Relaxed surfaces of Ir2As (Fm-3m)

Miller indices refer to the conventional cell with roughly a = 5.8 Å. A slab's termination, or an adsorbate's site, needn't be the most stable one. Unless it was free, the lattice is the bulk crystal's, which may come from another functional.

A (210) slab (20 As and 40 Ir atoms), relaxed in r2SCAN:
60
Lattice="7.015 0 0 -2.3383 10.4574 0 0 0 27.1276" pbc="T T F"
As 3.373 1.627 7.761
As -1.304 6.856 7.761
Ir 5.611 0.625 8.026
Ir 0.935 5.854 8.026
Ir 1.112 1.039 8.517
Ir 2.305 3.705 8.517
Ir 3.45 6.267 8.517
Ir 4.643 8.934 8.517
As -0.021 3.146 9.019
As 2.318 8.374 9.019
Ir 3.553 0.003 9.688
Ir 4.705 2.577 9.688
Ir -1.123 5.231 9.688
Ir 0.028 7.806 9.688
As 3.541 4.69 10.379
As -1.136 9.919 10.379
Ir -0.016 1.588 11.015
Ir 1.145 4.181 11.015
Ir 2.323 6.817 11.015
Ir 3.483 9.409 11.015
As 4.668 1.049 11.663
As -0.008 6.278 11.663
Ir 2.33 0.527 12.282
Ir 3.499 3.14 12.282
Ir 4.668 5.756 12.282
Ir -1.178 8.368 12.282
As 1.162 2.618 12.918
As 3.5 7.846 12.918
Ir 5.847 2.095 13.564
Ir -0.002 4.702 13.564
Ir 1.171 7.324 13.564
Ir 2.337 9.931 13.564
As 4.684 4.18 14.21
As 0.007 9.408 14.21
Ir 1.177 1.041 14.846
Ir 2.347 3.657 14.845
Ir 3.516 6.27 14.846
Ir 4.685 8.886 14.845
As 5.854 0.52 15.465
As 1.177 5.748 15.465
Ir 4.701 2.617 16.113
Ir -1.154 5.209 16.112
Ir 0.025 7.845 16.113
Ir 1.185 10.438 16.112
As 2.305 2.107 16.749
As 4.643 7.336 16.749
Ir -0.046 1.566 17.439
Ir 1.141 4.22 17.44
Ir 2.293 6.795 17.439
Ir 3.48 9.449 17.44
As 5.866 3.652 18.108
As 1.19 8.88 18.108
Ir 2.396 0.53 18.611
Ir 3.541 3.092 18.611
Ir 4.734 5.759 18.611
Ir -1.136 8.321 18.611
Ir 4.911 0.943 19.101
Ir 0.235 6.172 19.101
As 2.473 5.17 19.366
As -2.204 10.399 19.366

A (210) slab (20 As and 40 Ir atoms), relaxed in r2SCAN with the first 24 atoms held:
60
Lattice="7.015 0 0 -2.3383 10.4574 0 0 0 26.4872" pbc="T T F"
Ir 0 1.569 11.002
Ir 1.169 4.183 11.002
Ir 2.338 6.797 11.002
Ir 3.508 9.412 11.002
As 4.677 1.046 11.643
As 0 6.274 11.643
Ir 2.338 0.523 12.283
Ir 3.508 3.137 12.283
Ir 4.677 5.752 12.283
Ir -1.169 8.366 12.283
As 1.169 2.614 12.923
As 3.508 7.843 12.923
Ir 5.846 2.091 13.564
Ir 0 4.706 13.564
Ir 1.169 7.32 13.564
Ir 2.338 9.934 13.564
As 4.677 4.183 14.204
As 0 9.412 14.204
Ir 1.169 1.046 14.845
Ir 2.338 3.66 14.845
Ir 3.508 6.274 14.845
Ir 4.677 8.889 14.845
As 5.846 0.523 15.485
As 1.169 5.752 15.485
As 3.192 0.238 6.943
Ir 2.267 8.69 6.93
Ir 0.909 6.658 7.487
As -1.462 6.705 7.777
Ir 5.458 0.615 7.912
Ir 2.854 2.511 8.032
Ir 1.337 4.355 8.34
Ir 4.479 8.819 8.326
Ir 1.145 0.593 8.367
Ir 3.316 6.138 8.456
As -0.217 2.584 8.632
As 2.193 8.36 9.241
Ir 3.513 0.057 9.681
Ir 4.652 2.617 9.712
Ir -1.123 5.146 9.716
Ir -0.138 7.797 9.681
As 3.513 4.675 10.361
As -1.162 9.902 10.434
Ir 4.708 2.616 16.117
Ir -1.154 5.208 16.123
Ir 0.03 7.844 16.117
Ir 1.19 10.432 16.117
As 2.302 2.105 16.7
As 4.642 7.334 16.704
Ir -0.048 1.607 17.446
Ir 1.108 4.194 17.437
Ir 2.293 6.839 17.437
Ir 3.447 9.424 17.44
As 5.809 3.676 18.11
As 1.129 8.903 18.107
Ir 2.352 0.584 18.563
Ir 3.465 3.086 18.556
Ir 4.685 5.813 18.567
Ir -1.212 8.317 18.561
As 2.444 5.181 19.23
As -2.228 10.41 19.235

A (100) slab (10 As and 20 Ir atoms), relaxed in r2SCAN:
30
Lattice="5.7277 0 0 0 5.7277 0 0 0 28.6393" pbc="T T F"
As 0 0 7.45
Ir 1.495 1.495 8.649
Ir 4.233 1.495 8.649
Ir 1.495 4.232 8.649
Ir 4.233 4.232 8.649
As 2.864 0 10.027
As 0 2.864 10.027
Ir 1.426 1.426 11.485
Ir 4.302 1.426 11.485
Ir 1.426 4.302 11.485
Ir 4.302 4.302 11.485
As 0 0 12.903
As 2.864 2.864 12.884
Ir 1.436 1.432 14.32
Ir 4.291 1.432 14.32
Ir 1.436 4.296 14.32
Ir 4.291 4.296 14.32
As 0 2.864 15.736
As 2.864 0 15.755
Ir 1.426 1.438 17.155
Ir 4.302 1.438 17.155
Ir 1.426 4.29 17.155
Ir 4.302 4.29 17.155
As 0 0 18.612
As 2.864 2.864 18.613
Ir 1.495 1.369 19.99
Ir 4.233 1.369 19.99
Ir 1.495 4.359 19.99
Ir 4.233 4.359 19.99
As 0 2.864 21.189

A (311) slab (18 As and 36 Ir atoms), relaxed in r2SCAN with the first 26 atoms held:
54
Lattice="7.015 0 0 2.3383 7.7554 0 0 0 29.8628" pbc="T T F"
Ir 4.677 0.705 11.477
Ir 5.846 4.583 11.477
Ir 7.015 2.115 12.341
Ir 8.184 5.993 12.341
As 4.677 2.82 12.773
As 5.846 6.698 12.773
Ir 2.338 3.525 13.204
Ir 3.508 7.403 13.204
Ir 3.508 1.058 14.068
Ir 4.677 4.935 14.068
As 1.169 1.763 14.5
As 2.338 5.64 14.5
Ir 5.846 2.468 14.931
Ir 7.015 6.345 14.931
Ir 0 0 15.795
Ir 1.169 3.878 15.795
As 4.677 0.705 16.227
As 5.846 4.583 16.227
Ir 2.338 1.41 16.658
Ir 3.508 5.288 16.658
Ir 4.677 2.82 17.522
Ir 5.846 6.698 17.522
As 2.338 3.525 17.954
As 3.508 7.403 17.954
Ir 5.846 0.353 18.385
Ir 7.015 4.23 18.385
Ir 3.647 5.253 7.413
As 8.254 5.971 7.542
As 6.94 2.136 7.653
Ir 4.689 2.914 8.121
Ir 5.87 6.565 8.071
Ir 5.829 0.32 8.811
Ir 7.079 4.244 8.859
As 3.508 1.02 9.184
As 4.689 4.948 9.477
Ir 1.198 1.751 9.706
Ir 2.31 5.66 9.75
Ir 3.482 3.123 10.624
Ir 4.661 7.113 10.625
As 6.994 0.014 11.02
As 1.178 3.872 11.038
Ir 1.228 1.738 19.233
Ir 2.264 5.668 19.294
As 5.768 2.497 19.643
As 6.949 6.369 19.712
Ir 3.44 3.275 20.211
Ir 4.582 6.998 20.251
Ir 4.721 0.704 20.921
Ir 5.929 4.56 20.961
As 2.388 1.405 21.456
Ir 1.482 4.488 21.508
Ir 2.206 7.086 21.484
Ir 7.091 2.097 21.616
As 3.857 5.222 21.994

A (110) slab (8 As and 16 Ir atoms), relaxed in r2SCAN:
24
Lattice="4.0501 0 0 0 5.7277 0 0 0 28.4954" pbc="T T F"
As 0 0 7.087
Ir 2.025 1.451 7.266
Ir 2.025 4.277 7.266
Ir 0 1.41 9.175
As 2.025 2.864 9.225
Ir 0 4.318 9.175
As 0 0 11.207
Ir 2.025 1.431 11.204
Ir 2.025 4.297 11.204
Ir 0 1.433 13.228
As 2.025 2.864 13.243
Ir 0 4.295 13.228
As 0 0 15.253
Ir 2.025 1.431 15.267
Ir 2.025 4.297 15.267
Ir 0 1.433 17.291
As 2.025 2.864 17.289
Ir 0 4.295 17.291
As 0 0 19.271
Ir 2.025 1.454 19.32
Ir 2.025 4.273 19.32
Ir 0 1.413 21.229
Ir 0 4.314 21.229
As 2.025 2.864 21.408

A (100) slab (20 As and 40 Ir atoms), relaxed in r2SCAN with the first 24 atoms held:
60
Lattice="8.1002 0 0 4.0501 8.1002 0 0 0 27.2074" pbc="T T F"
As 2.025 2.025 11.456
As 6.075 2.025 11.456
As 6.075 6.075 11.456
As 10.125 6.075 11.456
Ir 2.025 0 12.888
Ir 6.075 0 12.888
Ir 4.05 2.025 12.888
Ir 8.1 2.025 12.888
Ir 2.025 4.05 12.888
Ir 6.075 4.05 12.888
Ir 4.05 6.075 12.888
Ir 8.1 6.075 12.888
As 0 0 14.32
As 4.05 0 14.32
As 4.05 4.05 14.32
As 8.1 4.05 14.32
Ir 2.025 0 15.752
Ir 6.075 0 15.752
Ir 4.05 2.025 15.752
Ir 8.1 2.025 15.752
Ir 2.025 4.05 15.752
Ir 6.075 4.05 15.752
Ir 4.05 6.075 15.752
Ir 8.1 6.075 15.752
As 4.05 6.773 6.343
Ir 2.5 0.423 7.22
Ir 5.6 0.423 7.22
Ir 4.05 2.409 7.445
As 8.1 4.88 7.627
Ir 1.351 2.662 7.832
Ir 6.749 2.662 7.832
Ir 8.1 0.463 7.937
Ir 5.934 6.079 7.979
Ir 10.266 6.079 7.979
As 4.05 4.567 8.215
As 4.05 0.02 8.981
Ir 8.1 5.93 9.918
Ir 1.866 0.014 10.023
Ir 6.234 0.014 10.023
Ir 8.1 2.156 10.015
Ir 2.055 4.079 9.984
Ir 6.045 4.079 9.984
Ir 4.05 2.154 10.085
Ir 4.05 6.123 10.06
As 2.026 2.026 17.201
As 6.075 2.026 17.201
As 6.077 6.075 17.199
As 10.124 6.075 17.199
Ir 2.024 0.001 18.644
Ir 6.076 0.001 18.644
Ir 4.05 2.023 18.648
Ir 8.1 2.027 18.648
Ir 6.077 4.048 18.647
Ir 10.124 4.048 18.647
Ir 4.05 6.075 18.639
Ir 8.1 6.071 18.641
As 0 0 20.009
As 4.05 4.05 20.007
As 8.1 4.053 20.019
As 8.1 8.093 20.008
